Relaxed surfaces of Li8Mg (I4/mmm)

Miller indices refer to the conventional cell with roughly a = 10.3 Å, c = 3.5 Å. A slab's termination, or an adsorbate's site, needn't be the most stable one. Unless it was free, the lattice is the bulk crystal's, which may come from another functional.

A (110) slab (16 Li and 2 Mg atoms), relaxed in r2SCAN:
18
Lattice="3.4112 0 0 1.7056 7.4069 0 0 0 26.6963" pbc="T T F"
Li 0 0 7.142
Li 1.706 2.449 7.362
Li 3.411 4.958 7.362
Mg 1.706 0 9.604
Li 3.411 2.494 9.69
Li 1.706 4.913 9.69
Li 0 0 12.107
Li 1.706 2.441 12.098
Li 3.411 4.966 12.098
Li 1.706 0 14.59
Li 3.411 2.441 14.599
Li 1.706 4.966 14.599
Li 1.706 2.494 17.006
Li 3.411 4.913 17.006
Mg 0 0 17.093
Li 3.411 2.449 19.334
Li 1.706 4.958 19.334
Li 1.706 0 19.554

A (100) slab (24 Li and 3 Mg atoms), relaxed in r2SCAN:
27
Lattice="3.4112 0 0 0 10.475 0 0 0 28.3734" pbc="T T F"
Li 0 0 6.982
Li 0 3.46 7.074
Li 0 7.015 7.074
Li 1.706 1.685 8.911
Mg 1.706 5.237 8.908
Li 1.706 8.79 8.911
Li 0 3.419 10.626
Li 0 7.056 10.626
Li 0 0 10.817
Li 1.706 5.237 12.25
Li 1.706 1.821 12.463
Li 1.706 8.654 12.463
Mg 0 0 14.187
Li 0 3.585 14.187
Li 0 6.89 14.187
Li 1.706 1.821 15.91
Li 1.706 8.654 15.91
Li 1.706 5.237 16.124
Li 0 0 17.556
Li 0 3.419 17.748
Li 0 7.056 17.748
Li 1.706 1.685 19.463
Mg 1.706 5.237 19.465
Li 1.706 8.79 19.463
Li 0 3.46 21.299
Li 0 7.015 21.299
Li 0 0 21.391

A (001) slab (56 Li and 7 Mg atoms), relaxed in r2SCAN:
63
Lattice="10.475 0 0 0 10.475 0 0 0 24.5536" pbc="T T F"
Li 3.319 0 6.957
Li 7.156 0 6.957
Li 0 3.319 6.957
Li 3.515 3.515 7.007
Li 6.96 3.515 7.007
Li 3.515 6.96 7.007
Li 6.96 6.96 7.007
Li 0 7.156 6.957
Mg 0 0 7.265
Li 5.237 1.739 8.828
Li 1.739 5.237 8.828
Li 8.736 5.237 8.828
Li 5.237 8.736 8.828
Li 1.782 1.782 8.863
Li 8.693 1.782 8.863
Mg 5.237 5.237 8.866
Li 1.782 8.693 8.863
Li 8.693 8.693 8.863
Mg 0 0 10.614
Li 3.429 0 10.558
Li 7.046 0 10.558
Li 0 3.429 10.558
Li 3.496 3.496 10.566
Li 6.979 3.496 10.566
Li 0 7.046 10.558
Li 3.496 6.979 10.566
Li 6.979 6.979 10.566
Li 1.777 1.777 12.277
Li 5.237 1.755 12.277
Li 8.698 1.777 12.277
Li 1.755 5.237 12.277
Mg 5.237 5.237 12.277
Li 8.72 5.237 12.277
Li 1.777 8.698 12.277
Li 5.237 8.72 12.277
Li 8.698 8.698 12.277
Mg 0 0 13.939
Li 3.429 0 13.996
Li 7.046 0 13.996
Li 0 3.429 13.996
Li 3.496 3.496 13.987
Li 6.979 3.496 13.987
Li 0 7.046 13.996
Li 3.496 6.979 13.987
Li 6.979 6.979 13.987
Li 5.237 1.739 15.726
Li 1.782 1.782 15.69
Li 8.693 1.782 15.69
Li 1.739 5.237 15.726
Mg 5.237 5.237 15.687
Li 8.736 5.237 15.726
Li 1.782 8.693 15.69
Li 5.237 8.736 15.726
Li 8.693 8.693 15.69
Mg 0 0 17.289
Li 3.515 3.515 17.547
Li 6.96 3.515 17.547
Li 3.515 6.96 17.547
Li 6.96 6.96 17.547
Li 3.319 0 17.596
Li 7.156 0 17.596
Li 0 3.319 17.596
Li 0 7.156 17.596

A (301) slab (40 Li and 5 Mg atoms), relaxed in r2SCAN:
45
Lattice="9.0024 0 0 2.9083 8.5197 0 0 0 24.1407" pbc="T T F"
Li 9.821 2.709 7.189
Li 5.736 8.419 7.189
Li 5.801 0.092 7.35
Li 6.823 2.863 7.267
Li 1.961 5.46 7.35
Li 4.913 5.533 7.267
Li 7.958 5.692 7.294
Li 11.732 8.392 7.338
Mg 3.815 2.729 7.538
Mg 1.859 1.33 9.606
Li 7.856 1.36 9.597
Li 8.92 4.121 9.586
Li 3.825 6.996 9.597
Li 6.782 7.11 9.586
Li 5.888 4.212 9.668
Li 9.832 7.033 9.668
Li 4.926 1.337 9.8
Li 2.857 4.23 9.8
Li 3.003 0.034 12.028
Li 1.003 2.831 12.028
Li 7.919 5.665 12.024
Mg 0 0 12.07
Li 7.028 2.761 12.07
Li 3.991 2.855 12.117
Li 10.908 5.689 12.113
Li 4.883 5.759 12.07
Li 8.908 8.485 12.113
Li 9.054 4.289 14.341
Li 6.984 7.183 14.341
Li 2.078 1.487 14.473
Li 8.085 1.524 14.544
Li 6.023 4.308 14.473
Li 4.054 7.159 14.544
Mg 10.051 7.19 14.535
Li 5.129 1.41 14.555
Li 2.991 4.399 14.555
Mg 8.095 5.791 16.603
Li 0.179 0.128 16.803
Li 3.953 2.827 16.847
Li 9.95 3.06 16.791
Li 6.11 8.428 16.791
Li 6.997 2.987 16.873
Li 5.087 5.657 16.873
Li 6.175 0.1 16.952
Li 2.09 5.811 16.952
